Relaxed structures: Pm-3m NdCd(100) on I4/m Ba2CaWO6(110)

5 cells of NdCd(100) on 2 of Ba2CaWO6(110), with [02-1] along [1-10]; the film is strained by −1.9% and −2.0% in the plane and +3.8% along its normal. The learned potential PET-MAD placed the film on the substrate, for up to three pairs of terminations. DFT then relaxed up to 6 Å on each side of the interface, with the rest of the substrate held and the rest of the film rigid, and the same atoms of each slab alone.

The interface (20 Ba, 10 Ca, 20 Cd, 20 Nd, 60 O and 10 W atoms), relaxed in r2SCAN+rVV10:
140
Lattice="5.9237 5.9258 0 -5.9279 5.9258 0 0 0 50.4" pbc="T T F"
O -0.32 5.603 7.421
O -0.323 11.529 7.421
O -2.87 3.053 7.776
Ba -0.032 3.129 7.755
Ba -2.803 5.892 7.76
Ba 3.123 5.892 7.76
O -2.872 8.978 7.776
Ba -0.034 9.055 7.755
Ca 0.018 0.018 9.646
O 1.601 1.62 9.584
Ca 0.016 5.943 9.646
O 1.599 7.546 9.584
W 2.959 2.96 9.687
O -4.312 4.333 9.701
O 1.614 4.333 9.701
O -1.615 7.518 9.704
O 4.311 7.518 9.704
W 2.957 8.886 9.687
O -1.597 4.308 9.843
O -1.599 10.233 9.843
O 2.876 2.876 11.617
O 2.874 8.802 11.617
Ba 0.003 2.966 11.818
Ba -2.961 5.931 11.819
Ba 2.965 5.931 11.819
Ba 0.001 8.892 11.818
O 0.048 0.047 11.971
O 0.046 5.973 11.971
O -1.36 4.568 13.832
O 4.566 4.568 13.832
W 0 0 13.886
O -1.359 1.358 13.886
O 1.358 1.358 13.94
Ca -2.964 2.963 13.886
Ca 2.962 2.963 13.886
O -4.569 4.567 13.886
O 1.357 4.567 13.886
W -0.002 5.926 13.886
O -1.361 7.284 13.886
O 1.356 7.284 13.94
O -0.04 5.888 15.807
O 5.886 5.888 15.807
Ba -0.001 2.963 15.981
Ba -2.965 5.926 15.981
Ba 2.961 5.926 15.981
Ba -0.003 8.889 15.981
O -2.926 3.001 16.155
O 3 3.001 16.155
O 1.604 1.605 18.021
O 1.602 7.53 18.021
Ca 0 0 18.076
O -1.605 1.605 18.076
W -2.964 2.963 18.076
W 2.962 2.963 18.076
O -4.323 4.321 18.076
O -1.606 4.321 18.13
O 1.603 4.321 18.076
O 4.32 4.321 18.13
Ca -0.002 5.926 18.076
O -1.607 7.53 18.076
O 2.924 2.925 19.996
O 2.921 8.851 19.996
Ba -0.001 2.963 20.17
Ba -2.965 5.926 20.17
Ba 2.961 5.926 20.17
Ba -0.003 8.889 20.17
O 0.038 0.038 20.344
O 0.036 5.964 20.344
O -1.359 1.371 22.231
O -1.379 4.58 22.185
O 1.362 4.562 22.247
W 0.003 0.021 22.251
Ca -2.958 2.966 22.332
Ca 2.963 2.968 22.31
O 4.568 4.575 22.265
W -0.002 5.916 22.251
O -4.547 7.284 22.273
O -1.342 7.304 22.286
O 1.358 7.28 22.346
O 1.341 10.486 22.297
O -0.017 0.079 24.174
O -0.05 5.814 24.171
Ba -0.012 8.906 24.237
Ba 0.047 2.955 24.314
Ba 2.966 5.908 24.305
Ba -2.971 5.976 24.289
O 2.879 2.936 24.614
O -2.857 2.967 24.65
Ca 0.022 0.044 26.386
O -4.297 4.439 26.419
O 4.379 4.399 26.392
Ca 0.026 5.907 26.361
O -1.566 7.452 26.437
O 1.619 7.469 26.425
W -2.942 3.003 26.646
O 1.619 4.403 26.638
O -1.482 1.641 26.713
O 1.575 1.609 26.668
W -2.895 8.921 26.654
O -1.489 4.323 26.785
Nd 0.035 8.848 27.805
Nd -2.933 5.968 28.027
Nd 2.977 6.045 28.049
Nd 0.14 3.001 28.129
Cd -2.692 9.117 29.547
Cd 2.606 9.003 29.643
Cd 0.053 6.123 30.047
Nd -0.225 10.809 30.521
Cd -0.96 2.144 30.921
Cd -3.924 7.081 30.869
Nd 1.385 3.929 32.285
Nd -2.298 4.779 32.337
Nd 2.356 7.171 32.391
Nd -1.134 8.267 32.441
Nd 0.101 0.189 33.12
Cd -1.102 2.506 34.506
Cd 3.638 4.876 34.506
Cd 0.082 6.061 34.506
Cd -3.474 7.246 34.506
Cd 1.266 9.617 34.506
Nd 0.084 0.135 36.49
Nd 1.268 3.691 36.49
Nd -2.288 4.876 36.49
Nd 2.452 7.246 36.49
Nd -1.104 8.431 36.49
Cd -1.096 2.507 38.577
Cd 3.643 4.877 38.577
Cd 0.088 6.062 38.577
Cd -3.468 7.247 38.577
Cd 1.271 9.618 38.577
Nd 0.087 0.128 40.658
Nd 1.271 3.683 40.658
Nd -2.285 4.868 40.658
Nd 2.455 7.239 40.658
Nd -1.101 8.424 40.658
Cd -1.097 2.499 42.633
Cd 3.643 4.869 42.633
Cd 0.087 6.054 42.633
Cd -3.469 7.239 42.633
Cd 1.27 9.61 42.633

The strained slab of Pm-3m NdCd(100) alone (20 Cd and 20 Nd atoms), relaxed in r2SCAN+rVV10:
40
Lattice="5.9237 5.9258 0 -5.9279 5.9258 0 0 0 28" pbc="T T F"
Nd 1.421 3.736 7.338
Nd -2.135 4.921 7.338
Nd -5.691 6.107 7.338
Nd 2.605 7.292 7.338
Nd -0.951 8.477 7.338
Cd -0.949 2.551 9.161
Cd 3.791 4.922 9.161
Cd 0.235 6.107 9.161
Cd -3.321 7.292 9.161
Cd 1.419 9.662 9.161
Nd 1.421 3.736 11.091
Nd -2.135 4.922 11.091
Nd -5.691 6.107 11.091
Nd 2.605 7.292 11.091
Nd -0.951 8.477 11.091
Cd -0.949 2.551 13.007
Cd 3.791 4.922 13.007
Cd 0.235 6.107 13.007
Cd -3.321 7.292 13.007
Cd 1.419 9.662 13.007
Nd 1.421 3.736 14.992
Nd -2.135 4.922 14.992
Nd -5.691 6.107 14.992
Nd 2.605 7.292 14.992
Nd -0.951 8.477 14.992
Cd -0.943 2.553 17.079
Cd 3.797 4.923 17.079
Cd 0.241 6.108 17.079
Cd -3.315 7.293 17.079
Cd 1.425 9.664 17.079
Nd 1.424 3.729 19.159
Nd -2.132 4.914 19.159
Nd -5.688 6.099 19.159
Nd 2.608 7.284 19.159
Nd -0.948 8.47 19.159
Cd -0.944 2.544 21.135
Cd 3.796 4.915 21.135
Cd 0.24 6.1 21.135
Cd -3.316 7.285 21.135
Cd 1.424 9.655 21.135

The interface (20 Ba, 10 Ca, 20 Cd, 20 Nd, 60 O and 10 W atoms), relaxed in r2SCAN+rVV10:
140
Lattice="5.9237 5.9258 0 -5.9279 5.9258 0 0 0 50.4" pbc="T T F"
Ca -2.957 2.967 7.168
Ca -2.96 8.893 7.168
O -1.317 4.611 7.299
O 4.609 4.611 7.299
O -1.312 1.333 7.352
O -4.595 4.609 7.356
O 1.331 4.609 7.356
O -4.597 7.253 7.387
O -1.314 7.259 7.352
O 1.328 7.253 7.387
W -0.004 5.922 7.556
W -0.006 11.848 7.556
Ba 0.005 2.96 9.33
Ba -2.964 5.931 9.333
Ba 2.961 5.931 9.333
Ba 0.003 8.886 9.33
O -0.039 5.888 9.36
O 5.886 5.888 9.36
O -2.924 2.999 9.519
O -2.926 8.925 9.519
O 1.604 1.609 11.42
O 1.602 7.535 11.42
O -1.607 1.605 11.482
W -2.963 2.965 11.454
W 2.963 2.965 11.454
O -4.319 4.323 11.478
O -1.606 4.321 11.535
O 1.607 4.323 11.478
O 4.32 4.321 11.535
O -1.609 7.531 11.482
Ca 0.001 0.001 11.56
Ca -0.001 5.927 11.56
O 2.924 2.925 13.402
O 2.921 8.851 13.402
Ba -0.001 2.963 13.576
Ba -2.965 5.926 13.576
Ba 2.961 5.926 13.576
Ba -0.003 8.889 13.576
O 0.038 0.038 13.75
O 0.036 5.964 13.75
O -1.36 4.568 15.617
O 4.566 4.568 15.617
W 0 0 15.67
O -1.359 1.358 15.67
O 1.358 1.358 15.725
Ca -2.964 2.963 15.67
Ca 2.962 2.963 15.67
O -4.569 4.567 15.67
O 1.357 4.567 15.67
W -0.002 5.926 15.67
O -1.361 7.284 15.67
O 1.356 7.284 15.725
O -0.04 5.888 17.591
O 5.886 5.888 17.591
Ba -0.001 2.963 17.765
Ba -2.965 5.926 17.765
Ba 2.961 5.926 17.765
Ba -0.003 8.889 17.765
O -2.926 3.001 17.939
O 3 3.001 17.939
O 1.604 1.605 19.806
O 1.602 7.53 19.806
Ca 0 0 19.86
O -1.605 1.605 19.86
W -2.964 2.963 19.86
W 2.962 2.963 19.86
O -4.323 4.321 19.86
O -1.606 4.321 19.914
O 1.603 4.321 19.86
O 4.32 4.321 19.914
Ca -0.002 5.926 19.86
O -1.607 7.53 19.86
O -3.007 8.84 21.788
O 2.928 8.859 21.788
Ba -0.001 2.964 21.915
Ba -2.967 5.926 21.902
Ba 2.966 5.931 21.912
Ba -0.001 8.889 21.907
O -0.01 0.09 22.134
O 0.04 5.908 22.137
O -4.577 4.586 23.996
O 4.543 4.567 23.989
W 0.025 5.919 24.04
W 5.904 5.936 24.041
O -1.351 7.269 24.038
O 1.384 7.284 24.049
O 1.346 1.364 24.119
Ca -2.973 2.981 24.079
O -1.347 4.563 24.064
O 1.384 4.558 24.089
O 4.53 7.291 24.106
Ca -2.961 8.873 24.075
Ba 0.002 8.889 25.84
Ba -0.012 2.962 25.93
Ba -2.96 5.922 25.856
Ba 2.969 5.907 25.899
O 5.842 5.854 26.064
O 0.074 5.953 26.078
O -2.817 8.848 26.39
O 2.763 9.081 26.389
Nd 5.568 5.685 28.489
Nd 0.417 6.064 28.487
Nd -3.249 3.548 28.581
Nd -2.761 8.405 28.561
Nd -0.112 2.897 29.774
Cd -0.031 8.804 30.438
Cd 3.213 7.116 30.466
Cd -1.491 5.578 30.836
Cd -4.339 6.312 30.804
Cd 2.467 4.398 30.878
Nd 4.927 5.368 32.647
Nd -3.54 3.901 32.689
Nd -0.003 2.963 32.841
Nd 1.073 6.54 32.771
Nd -2.372 7.857 32.821
Cd 2.381 4.15 34.715
Cd -1.175 5.335 34.715
Cd -4.731 6.52 34.715
Cd 3.565 7.706 34.715
Cd 0.009 8.891 34.715
Nd 0.011 2.965 36.7
Nd -3.545 4.15 36.7
Nd 4.751 5.335 36.7
Nd 1.195 6.52 36.7
Nd -2.361 7.706 36.7
Cd 2.387 4.151 38.787
Cd -1.169 5.337 38.787
Cd -4.725 6.522 38.787
Cd 3.571 7.707 38.787
Cd 0.015 8.892 38.787
Nd 0.014 2.957 40.867
Nd -3.542 4.143 40.867
Nd 4.754 5.328 40.867
Nd 1.198 6.513 40.867
Nd -2.358 7.698 40.867
Cd 2.386 4.143 42.843
Cd -1.17 5.328 42.843
Cd -4.726 6.513 42.843
Cd 3.57 7.699 42.843
Cd 0.014 8.884 42.843

The interface (20 Ba, 10 Ca, 20 Cd, 20 Nd, 60 O and 10 W atoms), relaxed in r2SCAN+rVV10:
140
Lattice="5.9237 5.9258 0 -5.9279 5.9258 0 0 0 50.4" pbc="T T F"
Ca -2.957 2.967 7.234
Ca -2.96 8.893 7.234
O -1.312 1.333 7.419
O -4.595 4.609 7.423
O -1.317 4.611 7.366
O 1.331 4.609 7.423
O 4.609 4.611 7.366
O -1.314 7.259 7.419
O -4.597 7.253 7.454
O 1.328 7.253 7.454
W -0.004 5.922 7.623
W -0.006 11.848 7.623
Ba 0.005 2.96 9.397
Ba -2.964 5.931 9.4
O -0.039 5.888 9.427
Ba 2.961 5.931 9.4
O 5.886 5.888 9.427
Ba 0.003 8.886 9.397
O -2.924 2.999 9.586
O -2.926 8.925 9.586
O -1.607 1.605 11.549
O 1.604 1.609 11.487
W -2.963 2.965 11.521
W 2.963 2.965 11.521
O -4.319 4.323 11.545
O 1.607 4.323 11.545
O -1.609 7.531 11.549
O 1.602 7.535 11.487
Ca 0.001 0.001 11.627
O -1.606 4.321 11.602
O 4.32 4.321 11.602
Ca -0.001 5.927 11.627
O 2.924 2.925 13.469
O 2.921 8.851 13.469
Ba -0.001 2.963 13.643
Ba -2.965 5.926 13.643
Ba 2.961 5.926 13.643
Ba -0.003 8.889 13.643
O 0.038 0.038 13.817
O 0.036 5.964 13.817
W 0 0 15.737
O -1.359 1.358 15.737
Ca -2.964 2.963 15.737
Ca 2.962 2.963 15.737
O -4.569 4.567 15.737
O -1.36 4.568 15.683
O 1.357 4.567 15.737
O 4.566 4.568 15.683
W -0.002 5.926 15.737
O -1.361 7.284 15.737
O 1.358 1.358 15.791
O 1.356 7.284 15.791
O -0.04 5.888 17.658
O 5.886 5.888 17.658
Ba -0.001 2.963 17.832
Ba -2.965 5.926 17.832
Ba 2.961 5.926 17.832
Ba -0.003 8.889 17.832
O -2.926 3.001 18.006
O 3 3.001 18.006
Ca 0 0 19.927
O -1.605 1.605 19.927
O 1.604 1.605 19.873
W -2.964 2.963 19.927
W 2.962 2.963 19.927
O -4.323 4.321 19.927
O 1.603 4.321 19.927
Ca -0.002 5.926 19.927
O -1.607 7.53 19.927
O 1.602 7.53 19.873
O -1.606 4.321 19.981
O 4.32 4.321 19.981
O 2.904 2.913 21.845
O 2.904 8.841 21.845
Ba 0.011 2.967 21.993
Ba -2.971 5.922 21.993
Ba 2.963 5.929 21.997
Ba 0.003 8.877 21.995
O 0.086 0.106 22.203
O 0.184 5.981 22.183
O -1.336 4.564 23.915
O 4.551 4.583 23.959
O -1.329 7.286 23.996
O -1.352 1.373 24.136
Ca -2.957 2.974 24.145
W 0.011 5.926 24.114
Ca -2.938 8.864 24.142
O 1.344 10.482 24.1
W -0.003 11.845 24.13
O 1.371 4.537 24.178
O -4.56 7.272 24.258
O 1.397 7.262 24.262
Ba -0.099 3.001 26.035
O 5.795 5.802 26.034
O -0.168 5.858 25.991
Ba 3.009 5.767 26.055
Ba -2.934 5.951 26.091
Ba 0.057 8.888 26.125
O -2.755 3.313 26.384
O -2.581 8.912 26.393
Cd -2.757 3.334 28.55
Cd -2.603 8.647 28.55
Cd 5.216 5.888 29.035
Cd 1.791 6.646 29.311
Cd 0.488 3.337 29.414
Nd -0.999 5.795 30.576
Nd 0.569 9.273 30.757
Nd -4.16 6.844 30.996
Nd 2.981 4.405 31.14
Nd -1.826 2.034 31.2
Cd 0.448 3.509 32.802
Cd 1.456 6.781 32.752
Cd -1.671 7.958 32.945
Cd -2.984 4.517 32.953
Cd 5.392 5.559 32.969
Nd -1.811 2.101 34.877
Nd 2.929 4.472 34.877
Nd -0.627 5.657 34.877
Nd -4.183 6.842 34.877
Nd 0.557 9.212 34.877
Cd 0.559 3.287 36.861
Cd -2.997 4.472 36.861
Cd 5.299 5.657 36.861
Cd 1.743 6.842 36.861
Cd -1.813 8.027 36.861
Nd -1.811 2.102 38.929
Nd 2.929 4.472 38.929
Nd -0.627 5.657 38.929
Nd -4.183 6.842 38.929
Nd 0.557 9.212 38.929
Cd 0.559 3.283 41.06
Cd -2.997 4.468 41.06
Cd 5.299 5.653 41.06
Cd 1.743 6.838 41.06
Cd -1.813 8.024 41.06
Nd -1.811 2.094 42.995
Nd 2.929 4.464 42.995
Nd -0.627 5.649 42.995
Nd -4.183 6.834 42.995
Nd 0.557 9.205 42.995

The strained slab of Pm-3m NdCd(100) alone (20 Cd and 20 Nd atoms), relaxed in r2SCAN+rVV10:
40
Lattice="5.9237 5.9258 0 -5.9279 5.9258 0 0 0 28" pbc="T T F"
Cd 0.595 3.228 7.137
Cd -2.961 4.413 7.137
Cd 5.334 5.599 7.137
Cd 1.778 6.784 7.137
Cd -1.777 7.969 7.137
Nd -1.776 2.043 9.045
Nd 2.964 4.413 9.045
Nd -0.592 5.599 9.045
Nd -4.147 6.784 9.045
Nd 0.592 9.154 9.045
Cd 0.594 3.229 11.053
Cd -2.962 4.414 11.053
Cd 5.334 5.599 11.053
Cd 1.778 6.784 11.053
Cd -1.778 7.97 11.053
Nd -1.776 2.044 13.017
Nd 2.964 4.414 13.017
Nd -0.592 5.6 13.017
Nd -4.148 6.785 13.017
Nd 0.592 9.155 13.017
Cd 0.594 3.229 15.001
Cd -2.962 4.414 15.001
Cd 5.334 5.6 15.001
Cd 1.778 6.785 15.001
Cd -1.778 7.97 15.001
Nd -1.776 2.044 17.069
Nd 2.964 4.415 17.069
Nd -0.592 5.6 17.069
Nd -4.148 6.785 17.069
Nd 0.592 9.155 17.069
Cd 0.594 3.225 19.2
Cd -2.962 4.411 19.2
Cd 5.334 5.596 19.2
Cd 1.778 6.781 19.2
Cd -1.778 7.966 19.2
Nd -1.776 2.036 21.134
Nd 2.964 4.407 21.134
Nd -0.592 5.592 21.134
Nd -4.148 6.777 21.134
Nd 0.592 9.147 21.134
